Relaxed point defects in HgCd4Te5 (R3m)

Each is one defect in a periodic cell, named by the atoms that it adds and removes. Nearby atoms may have rearranged, and its site needn't be the most stable one. Unless it was free, the lattice is the bulk crystal's, which may come from another functional.

Hg in place of one Te atom (Cd28Hg8Te34, charge -1, atomic moments summing to 0.5 μB), relaxed in r2SCAN:
70
Lattice="-9.2794 -8.0362 0 2.3198 -12.0543 0 0 -2.6787 18.9331" pbc="T T T"
Hg -4.478 -15.894 0.142
Hg -0.022 -7.691 0.056
Hg -7.961 -13.259 0.308
Te -6.953 -20.1 2.821
Te -6.952 -12.069 2.84
Te -2.302 -12.057 2.77
Te -4.636 -8.071 2.779
Te -2.264 -4.047 2.804
Te -4.607 -16.078 2.976
Te -0.026 -8.059 2.95
Cd -0.004 -13.42 3.721
Cd -4.563 -5.41 3.739
Cd -6.964 -17.446 3.789
Cd -4.621 -13.354 3.784
Cd -6.946 -9.389 3.754
Cd -2.355 -9.429 3.794
Cd 0.054 -5.365 3.865
Te -6.959 -17.408 6.646
Te -4.626 -13.377 6.642
Te 0.017 -13.377 6.586
Te -6.953 -9.373 6.616
Te -2.342 -9.374 6.649
Te -4.624 -5.351 6.607
Te -0.014 -5.366 6.694
Cd -4.62 -18.749 7.546
Cd -2.288 -14.724 7.536
Cd 0.005 -2.672 7.547
Cd -6.941 -14.727 7.58
Cd -4.648 -10.712 7.606
Cd -0.008 -10.713 7.564
Cd -2.343 -6.702 7.597
Te -4.634 -18.738 10.386
Te -6.959 -14.722 10.423
Te -2.287 -14.706 10.38
Te -4.643 -10.703 10.446
Te -0.01 -10.702 10.408
Te -2.344 -6.666 10.435
Te 0.006 -2.71 10.385
Cd -6.954 -20.12 11.262
Cd -4.603 -16.052 11.302
Cd -0.019 -8.017 11.344
Cd -6.952 -12.051 11.405
Cd -2.318 -12.052 11.389
Cd -4.648 -8.023 11.385
Cd -2.313 -3.992 11.411
Te -6.948 -20.169 14.082
Te -4.583 -16.03 14.125
Te 0.013 -16.036 14.247
Te -6.942 -12.058 14.232
Te -2.343 -12.061 14.23
Te -4.645 -8.022 14.214
Te -0.054 -8 14.183
Cd -6.954 -17.43 14.768
Cd -2.314 -17.406 15.183
Cd 0.006 -13.344 15.2
Cd -6.953 -9.38 15.196
Cd -2.334 -9.388 15.195
Cd 0.01 -5.34 15.222
Cd -4.637 -13.405 15.291
Hg -6.572 -17.81 17.444
Te -2.189 -17.208 18.001
Te 0.153 -13.103 18.032
Te -2.523 -9.391 18.008
Te -6.886 -9.294 18.02
Te 0.168 -5.375 18.035
Te -4.911 -13.727 18.069
Hg -2.284 -14.407 18.771
Hg -4.772 -11.044 18.795
Hg -2.25 -6.641 18.815
Hg -9.195 -10.695 18.866

Hg in place of one Te atom (Cd28Hg8Te34, charge -3, atomic moments summing to 0.6 μB), relaxed in r2SCAN:
70
Lattice="-9.2794 -8.0362 0 2.3198 -12.0543 0 0 -2.6787 18.9331" pbc="T T T"
Hg 0.718 -7.49 0.193
Hg -7.524 -12.648 0.681
Te -6.949 -20.029 2.738
Te -2.301 -12.06 2.748
Te -4.602 -8.025 2.73
Te -2.291 -4.014 2.739
Te -4.616 -16.07 2.789
Te -0.008 -8.054 3.052
Te -6.941 -11.999 3.36
Cd 0.042 -13.386 3.653
Cd -4.617 -5.342 3.673
Cd -6.879 -17.39 3.808
Cd -4.518 -13.474 3.804
Cd -2.37 -9.426 3.756
Cd -6.941 -9.19 3.761
Cd -0.095 -5.374 3.896
Te 0.049 -13.375 6.556
Te -4.633 -5.345 6.58
Te -6.937 -17.42 6.683
Te -4.59 -13.391 6.684
Te -2.339 -9.386 6.651
Te -6.941 -9.332 6.659
Te -0.032 -5.354 6.752
Cd -2.235 -14.732 7.527
Cd -4.598 -18.73 7.61
Cd -6.934 -14.727 7.556
Cd -4.643 -10.712 7.607
Cd -0.002 -10.726 7.556
Cd -2.372 -6.71 7.578
Cd 0.02 -2.65 7.582
Te -4.621 -18.762 10.442
Te -6.953 -14.733 10.402
Te -2.235 -14.695 10.364
Te -0.002 -10.725 10.403
Te -2.39 -6.663 10.41
Te 0.011 -2.703 10.43
Te -4.644 -10.719 10.456
Cd -4.562 -16.041 11.249
Cd -0.056 -8.011 11.265
Cd -6.956 -20.115 11.363
Cd -6.948 -12.079 11.427
Cd -2.314 -12.054 11.423
Cd -4.633 -8.054 11.461
Cd -2.309 -4.012 11.459
Te -4.464 -16.064 14.035
Te -0.079 -8.055 14.056
Te -6.927 -20.181 14.179
Te -6.929 -12.119 14.244
Te -2.327 -12.101 14.242
Te -4.606 -8.076 14.266
Te -2.285 -4.034 14.276
Cd -6.866 -17.42 14.708
Cd 0.04 -5.447 15.242
Cd -2.28 -17.451 15.296
Cd -4.621 -13.492 15.303
Cd 0.005 -13.406 15.28
Cd -6.917 -9.447 15.265
Cd -2.283 -9.431 15.286
Hg -7.074 -16.489 17.183
Te -6.818 -9.331 18.042
Te -0.047 -5.323 18.045
Te -2.59 -17.521 18.074
Te -4.78 -13.732 18.082
Te -0.003 -13.106 18.064
Te -2.167 -9.521 18.082
Hg -6.955 -22.669 18.602
Hg -2.172 -14.794 18.617
Hg -4.581 -10.988 18.588
Hg -2.479 -6.755 18.585
Hg -5.688 -18.649 18.659

Cd in place of one Te atom (Cd29Hg7Te34, charge +2), loosely relaxed in r2SCAN:
70
Lattice="-9.2794 -8.0362 0 2.3198 -12.0543 0 0 -2.6787 18.9331" pbc="T T T"
Hg -4.735 -8.085 0.006
Hg -4.266 -16.25 0.117
Hg -2.251 -11.992 0.055
Hg -2.307 -4.055 0.061
Hg -0.012 -0.071 0.113
Hg -6.951 -11.764 0.179
Hg -0.311 -8.197 0.172
Te -4.65 -8.024 2.836
Te -6.967 -20.114 2.902
Te -4.664 -16.049 2.889
Te -2.306 -12.018 2.864
Te 0.005 -8.007 2.936
Te -2.36 -4.002 2.87
Te -6.964 -12.049 2.953
Cd -6.955 -17.455 3.845
Cd -4.587 -13.363 3.845
Cd -0.02 -13.394 3.851
Cd -2.357 -9.367 3.861
Cd -6.934 -9.334 3.878
Cd -4.639 -5.38 3.853
Cd -0.057 -5.312 3.869
Te -6.959 -17.409 6.658
Te -4.643 -13.388 6.656
Te -0.007 -13.384 6.659
Te -6.964 -9.372 6.684
Te -2.322 -9.369 6.667
Te -4.655 -5.352 6.659
Te -0.01 -5.361 6.672
Cd -4.642 -18.754 7.611
Cd -6.955 -14.737 7.59
Cd -2.317 -14.73 7.586
Cd -4.633 -10.719 7.599
Cd 0.006 -10.714 7.598
Cd -2.333 -6.694 7.598
Cd -0.01 -2.685 7.583
Te -4.642 -18.74 10.445
Te -6.957 -14.736 10.428
Te -2.307 -14.718 10.415
Te -4.64 -10.71 10.427
Te 0.003 -10.704 10.437
Te -2.34 -6.687 10.425
Te -0.006 -2.693 10.412
Cd -6.955 -20.119 11.303
Cd -4.609 -16.054 11.319
Cd -6.953 -12.058 11.318
Cd -2.317 -12.051 11.331
Cd -4.641 -8.045 11.342
Cd -0.017 -8.021 11.32
Cd -2.319 -4.019 11.346
Te -6.967 -20.137 14.192
Te -4.589 -16.052 14.204
Te -2.344 -12.081 14.184
Te -6.97 -12.022 14.172
Te -4.604 -8.05 14.194
Te -0.035 -8.009 14.208
Te -2.314 -4.016 14.198
Cd -6.947 -17.419 14.546
Cd -2.282 -17.457 15.1
Cd -4.684 -13.369 15.097
Cd -0.041 -13.403 15.096
Cd -6.911 -9.357 15.092
Cd -2.308 -9.44 15.11
Cd 0.028 -5.323 15.102
Te -2.273 -17.331 17.945
Te -7.046 -9.388 17.942
Te -4.635 -13.437 17.95
Te 0.074 -13.375 17.951
Te -2.375 -9.385 17.957
Te -0.002 -5.394 17.957
Cd -6.941 -17.422 18.72

Cd in place of one Te atom (Cd29Hg7Te34, charge -2), loosely relaxed in r2SCAN:
70
Lattice="-9.2794 -8.0362 0 2.3198 -12.0543 0 0 -2.6787 18.9331" pbc="T T T"
Hg -4.757 -15.445 0.013
Hg -0.048 -7.406 0.038
Hg -7.087 -13.679 0.778
Te -6.966 -20.035 2.724
Te -4.621 -8.021 2.734
Te -2.318 -12.045 2.757
Te -2.263 -3.993 2.774
Te -4.576 -16.067 2.934
Te -0.063 -8.048 2.939
Te -6.94 -12.024 3.093
Cd 0.024 -13.36 3.684
Cd -6.963 -9.224 3.722
Cd -4.552 -5.366 3.717
Cd -6.948 -17.39 3.752
Cd -2.387 -9.423 3.786
Cd -4.56 -13.396 3.858
Cd -0.028 -5.37 3.864
Te -6.958 -17.403 6.627
Te 0.03 -13.368 6.569
Te -6.943 -9.357 6.599
Te -4.612 -5.341 6.599
Te -4.594 -13.382 6.713
Te -2.348 -9.37 6.651
Te -0.016 -5.381 6.703
Cd -4.612 -18.734 7.532
Cd -0.008 -10.706 7.55
Cd 0.016 -2.676 7.51
Cd -6.931 -14.732 7.58
Cd -2.245 -14.731 7.564
Cd -4.648 -10.701 7.619
Cd -2.35 -6.7 7.607
Te 0.011 -2.751 10.344
Te -4.638 -18.735 10.369
Te -6.955 -14.723 10.423
Te -2.267 -14.708 10.407
Te -0.02 -10.706 10.393
Te -2.37 -6.669 10.434
Te -4.648 -10.705 10.457
Cd -6.959 -20.157 11.196
Cd -4.596 -16.052 11.322
Cd -0.033 -8.012 11.321
Cd -6.955 -12.057 11.434
Cd -2.318 -12.052 11.425
Cd -4.67 -8.026 11.412
Cd -2.298 -4.003 11.443
Te -6.96 -20.239 13.987
Te -4.625 -16.051 14.132
Te -0.055 -7.98 14.133
Te -4.659 -8.019 14.228
Te 0.025 -16.054 14.268
Te -2.351 -12.066 14.259
Te -6.948 -12.032 14.255
Cd -6.992 -17.512 14.779
Cd -2.33 -17.391 15.194
Cd 0.018 -13.352 15.231
Cd -2.312 -9.367 15.188
Cd -4.665 -13.425 15.305
Cd -6.982 -9.344 15.257
Cd 0.026 -5.347 15.293
Cd -7.029 -17.914 17.389
Te -2.172 -17.236 18.001
Te 0.112 -13.083 18.044
Te -2.588 -9.3 17.996
Te -4.933 -13.668 18.096
Te -6.986 -9.099 18.067
Te 0.363 -5.459 18.082
Hg -9.256 -10.759 18.629
Hg -2.287 -14.448 18.69
Hg -4.885 -10.933 18.681
Hg -2.132 -6.539 18.736

Cd in place of one Te atom (Cd29Hg7Te34, charge -4), relaxed in r2SCAN:
70
Lattice="-9.2794 -8.0362 0 2.3198 -12.0543 0 0 -2.6787 18.9331" pbc="T T T"
Cd -6.721 -14.541 0.943
Te -6.961 -20.023 2.812
Te -2.336 -12.052 2.836
Te 0.006 -8.016 2.781
Te -2.286 -4.003 2.837
Te -4.655 -16.025 2.874
Te -6.951 -12.053 2.87
Te -4.628 -8.016 2.876
Cd 0.017 -13.367 3.71
Cd -6.984 -9.363 3.72
Cd -2.264 -9.361 3.738
Cd -4.634 -5.307 3.73
Cd -6.98 -17.349 3.809
Cd 0.03 -5.39 3.796
Cd -4.638 -13.372 3.868
Te 0.012 -13.387 6.631
Te -6.969 -9.37 6.644
Te -6.977 -17.419 6.704
Te -4.628 -13.381 6.748
Te -2.332 -9.375 6.656
Te -0.017 -5.364 6.69
Te -4.654 -5.35 6.654
Cd -4.639 -18.76 7.613
Cd -6.964 -14.738 7.625
Cd -2.281 -14.739 7.61
Cd -4.648 -10.688 7.631
Cd -0.023 -10.727 7.619
Cd -2.346 -6.699 7.604
Cd 0.003 -2.683 7.601
Te -0.006 -2.729 10.449
Te -4.66 -18.767 10.457
Te -6.958 -14.752 10.471
Te -2.292 -14.724 10.454
Te -4.659 -10.72 10.483
Te -0.009 -10.73 10.46
Te -2.363 -6.702 10.451
Cd -6.971 -20.15 11.443
Cd -4.602 -16.082 11.438
Cd -0.031 -8.038 11.42
Cd -6.964 -12.087 11.487
Cd -2.326 -12.056 11.471
Cd -4.666 -8.044 11.474
Cd -2.323 -4.042 11.482
Te -6.985 -20.112 14.223
Te -4.648 -16.074 14.22
Te -0.061 -8.029 14.211
Te -0.03 -16.104 14.299
Te -6.961 -12.106 14.299
Te -2.318 -12.042 14.279
Te -4.694 -8.052 14.281
Cd -2.371 -17.422 15.335
Cd -4.593 -13.43 15.348
Cd 0.012 -13.419 15.305
Cd -7.016 -9.427 15.326
Cd -2.357 -9.352 15.314
Cd -7.035 -17.387 15.449
Cd -0.025 -5.387 15.355
Hg -6.911 -15.437 17.537
Hg -5.498 -18.516 17.574
Hg 0.729 -10.272 17.859
Te -2.545 -17.646 18.131
Te -4.612 -13.426 18.144
Te -0.094 -13.276 18.098
Te -2.165 -9.356 18.105
Te -6.866 -9.309 18.118
Te 0.122 -5.327 18.153
Hg -2.244 -14.947 18.696
Hg 2.296 -14.643 18.67
Hg -2.322 -6.588 18.726
Hg -4.49 -10.732 18.833

Cd in place of one Te atom (Cd29Hg7Te34, charge +1, atomic moments summing to 0.5 μB), relaxed in r2SCAN:
70
Lattice="-9.2794 -8.0362 0 2.3198 -12.0543 0 0 -2.6787 18.9331" pbc="T T T"
Hg -6.937 -20.062 0.047
Hg -2.22 -12.042 0.028
Hg -4.759 -8.116 0.04
Hg -0.14 -7.953 0.071
Hg -2.331 -4.087 0.054
Hg -7.007 -11.694 0.202
Te -6.956 -20.106 2.876
Te -4.624 -16.104 2.851
Te -2.313 -12.06 2.861
Te -4.645 -8.059 2.87
Te 0.003 -8.065 2.918
Te -2.323 -4.03 2.878
Te -6.949 -12.092 2.959
Cd -6.925 -17.43 3.833
Cd -4.577 -13.462 3.822
Cd 0.002 -13.404 3.804
Cd -6.959 -9.366 3.848
Cd -2.336 -9.404 3.833
Cd -4.632 -5.382 3.82
Cd -0.037 -5.393 3.839
Te -0.002 -13.393 6.639
Te -6.96 -17.422 6.663
Te -4.64 -13.397 6.653
Te -6.96 -9.38 6.673
Te -2.322 -9.379 6.663
Te -4.636 -5.367 6.656
Te 0.003 -5.366 6.665
Cd -4.633 -18.754 7.595
Cd -6.952 -14.747 7.59
Cd -2.313 -14.742 7.572
Cd -4.633 -10.726 7.592
Cd -0.001 -10.726 7.594
Cd -2.316 -6.704 7.594
Cd -0.008 -2.687 7.574
Te -4.644 -18.749 10.435
Te -6.963 -14.742 10.435
Te -2.301 -14.725 10.411
Te -4.637 -10.717 10.427
Te -0.002 -10.714 10.438
Te -2.334 -6.689 10.43
Te 0.001 -2.698 10.409
Cd -6.959 -20.124 11.324
Cd -4.611 -16.061 11.326
Cd -6.951 -12.062 11.34
Cd -0.021 -8.031 11.349
Cd -2.32 -12.059 11.361
Cd -4.643 -8.046 11.353
Cd -2.314 -4.018 11.366
Te -6.956 -20.171 14.196
Te -4.566 -16.059 14.199
Te -2.332 -12.084 14.209
Te -6.955 -12.033 14.188
Te -4.622 -8.045 14.197
Te -0.045 -8.018 14.227
Te -2.3 -4.01 14.21
Cd -6.939 -17.434 14.519
Cd -4.674 -13.381 15.141
Cd 0.037 -5.324 15.141
Cd -2.254 -17.453 15.162
Cd -0.032 -13.407 15.189
Cd -6.906 -9.38 15.179
Cd -2.343 -9.433 15.161
Te -2.237 -17.373 17.981
Te -4.635 -13.478 17.986
Te 0.055 -13.305 18.018
Te -2.445 -9.408 17.99
Te -6.982 -9.332 18.003
Te -0.043 -5.344 17.987
Cd -7.019 -17.301 18.564
Hg -4.628 -18.638 18.868

Cd in place of one Te atom (Cd29Hg7Te34, charge -1, atomic moments summing to 0.5 μB), relaxed in r2SCAN:
70
Lattice="-9.2794 -8.0362 0 2.3198 -12.0543 0 0 -2.6787 18.9331" pbc="T T T"
Hg -0.209 -7.632 0.171
Hg -7.974 -13.18 0.306
Te -6.956 -20.069 2.816
Te -4.602 -16.051 2.823
Te -6.966 -12.057 2.842
Te -2.313 -12.03 2.772
Te -4.643 -8.049 2.781
Te -2.284 -4.018 2.811
Te -0.04 -8.04 2.992
Cd -0.009 -13.383 3.718
Cd -6.954 -9.366 3.748
Cd -4.609 -5.368 3.722
Cd -6.909 -17.395 3.759
Cd -4.631 -13.385 3.752
Cd -2.389 -9.415 3.824
Cd 0.027 -5.328 3.874
Te -6.945 -17.4 6.62
Te -4.617 -13.375 6.617
Te 0.023 -13.371 6.586
Te -6.944 -9.367 6.611
Te -4.615 -5.341 6.592
Te -2.335 -9.367 6.67
Te -0.002 -5.363 6.701
Cd -4.607 -18.739 7.536
Cd -2.285 -14.719 7.539
Cd 0.014 -2.666 7.542
Cd -6.921 -14.728 7.575
Cd -4.647 -10.719 7.606
Cd 0.01 -10.707 7.557
Cd -2.336 -6.691 7.606
Te -4.616 -18.732 10.377
Te -6.943 -14.725 10.419
Te -2.286 -14.709 10.385
Te -4.629 -10.701 10.445
Te 0.006 -10.701 10.403
Te -2.323 -6.666 10.441
Te 0.026 -2.707 10.379
Cd -6.934 -20.116 11.258
Cd -4.6 -16.058 11.337
Cd -6.936 -12.055 11.399
Cd -2.303 -12.051 11.389
Cd -4.634 -8.019 11.384
Cd 0.004 -8.021 11.358
Cd -2.299 -3.984 11.4
Te -6.894 -20.165 14.077
Te -4.577 -16.038 14.16
Te 0.046 -16.014 14.237
Te -6.91 -12.069 14.228
Te -2.312 -12.05 14.234
Te -4.62 -8.01 14.214
Te -0.001 -8.008 14.196
Cd -6.906 -17.451 14.91
Cd -2.274 -17.388 15.176
Cd 0.054 -13.319 15.189
Cd -6.916 -9.4 15.203
Cd -2.3 -9.368 15.186
Cd 0.033 -5.339 15.207
Cd -4.601 -13.402 15.297
Cd -6.996 -17.974 17.61
Te -2.174 -17.159 17.988
Te 0.196 -13.04 18.031
Te -2.6 -9.353 18.003
Te -6.848 -9.255 18.017
Te 0.15 -5.338 18.027
Te -4.881 -13.75 18.072
Hg -4.631 -18.376 18.831
Hg -2.234 -14.365 18.781
Hg -4.838 -11.08 18.803
Hg -2.267 -6.604 18.831
Hg -9.148 -10.646 18.868

Cd in place of one Te atom (Cd29Hg7Te34, charge -3, atomic moments summing to 0.6 μB), relaxed in r2SCAN:
70
Lattice="-9.2794 -8.0362 0 2.3198 -12.0543 0 0 -2.6787 18.9331" pbc="T T T"
Cd -6.439 -14.284 0.969
Te -6.96 -20.039 2.786
Te -4.68 -16.013 2.835
Te -2.34 -12.068 2.821
Te -4.634 -8.042 2.803
Te -2.295 -4.016 2.816
Te -6.944 -12.112 2.928
Te -0.061 -8.069 2.936
Cd 0.019 -13.377 3.705
Cd -6.975 -9.349 3.692
Cd -4.644 -5.338 3.686
Cd -6.968 -17.372 3.817
Cd -2.35 -9.417 3.812
Cd -0.011 -5.406 3.839
Cd -4.593 -13.4 3.949
Te 0.018 -13.397 6.611
Te -6.965 -9.39 6.61
Te -4.662 -5.36 6.603
Te -6.972 -17.434 6.697
Te -2.354 -9.388 6.699
Te -0.024 -5.362 6.713
Te -4.62 -13.395 6.792
Cd -4.633 -18.781 7.584
Cd -6.974 -14.756 7.618
Cd -2.26 -14.763 7.598
Cd -0.023 -10.741 7.608
Cd -2.361 -6.699 7.598
Cd 0.005 -2.676 7.606
Cd -4.668 -10.697 7.659
Te -4.646 -18.771 10.431
Te -2.281 -14.726 10.437
Te -2.366 -6.683 10.441
Te -6.976 -14.751 10.462
Te -4.662 -10.715 10.502
Te -0.018 -10.735 10.45
Te 0.003 -2.697 10.455
Cd -6.965 -20.11 11.421
Cd -4.61 -16.08 11.357
Cd -0.052 -8.044 11.387
Cd -6.968 -12.087 11.471
Cd -2.331 -12.066 11.458
Cd -4.654 -8.033 11.469
Cd -2.31 -4.024 11.466
Te -6.947 -20.101 14.228
Te -4.552 -16.056 14.154
Te -0.022 -8.075 14.184
Te -6.958 -12.111 14.29
Te -2.322 -12.064 14.276
Te -4.653 -8.035 14.281
Te -2.29 -4.023 14.286
Cd -6.868 -17.394 15.254
Cd -2.292 -17.403 15.317
Cd -4.605 -13.44 15.327
Cd 0.022 -13.396 15.276
Cd -6.963 -9.433 15.295
Cd -2.323 -9.375 15.273
Cd -0.007 -5.426 15.325
Hg -7.282 -15.601 17.368
Hg -5.527 -18.424 17.588
Te -2.499 -17.479 18.113
Te -4.757 -13.598 18.121
Te 0.018 -13.138 18.07
Te -2.245 -9.412 18.077
Te -6.836 -9.252 18.087
Te 0.058 -5.331 18.143
Hg -6.919 -22.663 18.684
Hg -2.207 -14.745 18.71
Hg -4.589 -10.891 18.748
Hg 0.595 -10.179 18.746
Hg -2.382 -6.639 18.74

Hg in place of one Te atom (Cd64Hg17Te79, charge +2), relaxed in r2SCAN:
160
Lattice="-18.5587 0 0 -9.2794 -16.0723 0 -9.2794 5.3574 18.9331" pbc="T T T"
Hg -11.569 -12.076 0.003
Hg -7.006 -12.074 0.007
Hg -9.285 -8.043 0.02
Hg -16.233 -3.99 0.003
Hg -11.601 -4.036 0.018
Hg -6.969 -4.032 0.02
Hg -2.327 -3.968 0.013
Hg -18.555 -0.005 0.023
Hg -13.964 -0.048 0.009
Hg -4.587 -0.047 0.016
Hg -21.347 -12.337 0.141
Hg -15.771 -12.347 0.147
Hg -13.855 -8.008 0.089
Hg -4.709 -8 0.083
Hg -9.279 -0.085 0.079
Hg -18.566 -7.462 0.17
Te -25.508 -12.062 2.842
Te -11.597 -12.062 2.839
Te -9.273 -8.041 2.85
Te -20.868 -4.029 2.846
Te -16.238 -4.031 2.841
Te -11.589 -4.032 2.849
Te -13.91 -0.007 2.843
Te -4.632 -0.005 2.847
Te -20.86 -12.055 2.866
Te -16.254 -12.057 2.869
Te -18.557 -8.066 2.879
Te -23.223 -8.026 2.884
Te -13.887 -8.029 2.888
Te -6.958 -4.028 2.851
Te -18.548 -0.007 2.852
Te -9.275 -0.04 2.882
Cd -18.561 -13.454 3.799
Cd -27.833 -13.402 3.784
Cd -23.21 -13.413 3.805
Cd -13.9 -13.409 3.803
Cd -25.541 -9.399 3.81
Cd -20.924 -9.365 3.797
Cd -16.193 -9.365 3.795
Cd -11.567 -9.4 3.808
Cd -18.554 -5.351 3.811
Cd -9.274 -5.368 3.803
Cd -23.194 -5.334 3.81
Cd -13.916 -5.334 3.809
Cd -16.233 -1.351 3.787
Cd -11.62 -1.368 3.807
Cd -6.93 -1.363 3.806
Cd -20.867 -1.347 3.787
Te -27.835 -13.403 6.619
Te -23.197 -13.41 6.628
Te -18.558 -13.404 6.621
Te -13.916 -13.405 6.627
Te -25.516 -9.388 6.64
Te -20.876 -9.391 6.62
Te -16.238 -9.391 6.619
Te -11.589 -9.388 6.639
Te -23.192 -5.365 6.641
Te -18.552 -5.373 6.633
Te -13.908 -5.369 6.639
Te -9.27 -5.372 6.637
Te -20.873 -1.352 6.622
Te -16.232 -1.358 6.621
Te -11.592 -1.358 6.637
Te -6.951 -1.355 6.637
Cd -27.833 -10.735 7.577
Cd -23.199 -10.733 7.567
Cd -18.558 -10.728 7.568
Cd -13.914 -10.727 7.565
Cd -25.513 -6.709 7.577
Cd -20.876 -6.711 7.567
Cd -16.23 -6.711 7.566
Cd -11.589 -6.71 7.579
Cd -23.188 -2.687 7.578
Cd -18.555 -2.688 7.567
Cd -13.917 -2.69 7.579
Cd -9.272 -2.696 7.575
Cd -20.871 1.324 7.562
Cd -16.245 1.318 7.562
Cd -11.6 1.321 7.566
Cd -6.956 1.325 7.564
Te -27.841 -10.728 10.414
Te -23.2 -10.722 10.402
Te -18.562 -10.717 10.401
Te -13.924 -10.721 10.4
Te -25.523 -6.699 10.419
Te -20.878 -6.7 10.402
Te -16.244 -6.7 10.401
Te -11.6 -6.697 10.421
Te -23.197 -2.678 10.414
Te -18.562 -2.681 10.403
Te -13.925 -2.679 10.416
Te -9.283 -2.682 10.418
Te -20.88 1.334 10.4
Te -16.243 1.334 10.4
Te -11.604 1.34 10.401
Te -6.96 1.341 10.399
Cd -30.169 -12.065 11.336
Cd -25.517 -12.065 11.336
Cd -20.88 -12.056 11.339
Cd -16.246 -12.056 11.339
Cd -27.843 -8.053 11.324
Cd -23.196 -8.044 11.321
Cd -18.563 -8.042 11.339
Cd -13.929 -8.044 11.32
Cd -25.516 -4.015 11.327
Cd -20.878 -4.024 11.337
Cd -16.249 -4.025 11.337
Cd -11.611 -4.015 11.336
Cd -23.202 0.004 11.337
Cd -18.563 -0.004 11.34
Cd -13.925 0.004 11.337
Cd -9.283 0.006 11.318
Te -27.837 -8.096 14.198
Te -23.177 -8.053 14.171
Te -13.937 -8.055 14.17
Te -18.555 -8.041 14.182
Te -25.483 -4.002 14.2
Te -20.874 -4.023 14.182
Te -16.24 -4.021 14.183
Te -11.633 -4.002 14.21
Te -23.195 -0.007 14.182
Te -18.557 -0.007 14.185
Te -13.918 -0.004 14.183
Te -9.276 0.024 14.168
Te -20.876 4.004 14.181
Te -16.237 4.004 14.181
Te -11.597 4.012 14.182
Te -6.956 4.012 14.182
Cd -27.838 -5.374 14.723
Cd -30.206 -9.399 15.101
Cd -25.471 -9.397 15.099
Cd -20.86 -9.392 15.127
Cd -16.256 -9.394 15.13
Cd -23.169 -5.397 15.097
Cd -18.557 -5.369 15.115
Cd -13.952 -5.402 15.103
Cd -25.536 -1.3 15.099
Cd -20.877 -1.347 15.112
Cd -16.237 -1.345 15.114
Cd -11.579 -1.297 15.102
Cd -23.201 2.672 15.113
Cd -18.557 2.668 15.118
Cd -13.912 2.673 15.117
Cd -9.278 2.697 15.134
Te -30.136 -9.454 17.949
Te -25.53 -9.461 17.946
Hg -27.861 -5.568 17.854
Te -23.162 -5.311 17.949
Te -25.453 -1.338 17.95
Te -34.796 -9.379 17.969
Te -20.87 -9.382 17.967
Te -18.562 -5.351 17.959
Te -32.519 -5.307 17.953
Te -30.228 -1.321 17.95
Te -20.867 -1.343 17.956
Te -16.256 -1.338 17.958
Te -27.833 2.68 17.972
Te -23.187 2.66 17.957
Te -18.561 2.655 17.961
Te -13.934 2.662 17.96
